Relaxed crystal structures

InVO4 (C2/m), relaxed in PBEsol:
{"group": "C2/m", "cell": {"a": 10.305, "b": 9.431, "c": 7.058, "beta": 104.85}, "sites": [["In", "4g", 0, 0.1873, 0], ["In", "4i", 0.2113, 0, 0.3685], ["V", "4h", 0, 0.2518, 0.5], ["V", "4i", 0.2735, 0, 0.906], ["O", "4i", 0.141, 0, 0.039], ["O", "4i", 0.2076, 0, 0.6628], ["O", "8j", 0.0481, 0.1552, 0.313], ["O", "8j", 0.1322, 0.3499, 0.6081], ["O", "8j", 0.1398, 0.3513, 0.025]]}

LiInSi2O6 (C2/c), relaxed in r2SCAN:
{"group": "C2/c", "cell": {"a": 9.813, "b": 9.103, "c": 5.392, "beta": 110.57}, "sites": [["Li", "4e", 0, 0.242, 0.25], ["In", "4e", 0, 0.8918, 0.25], ["Si", "8f", 0.1979, 0.4151, 0.7192], ["O", "8f", 0.1229, 0.083, 0.1641], ["O", "8f", 0.1267, 0.2569, 0.6304], ["O", "8f", 0.1466, 0.4805, 0.9554]]}

Sr2InNbO6 (I4/m), relaxed in r2SCAN:
{"group": "I4/m", "cell": {"a": 5.706, "c": 8.252}, "sites": [["Sr", "4d", 0, 0.5, 0.25], ["In", "2a", 0, 0, 0], ["Nb", "2b", 0, 0, 0.5], ["O", "4e", 0, 0, 0.2594], ["O", "8h", 0.2058, 0.3148, 0]]}
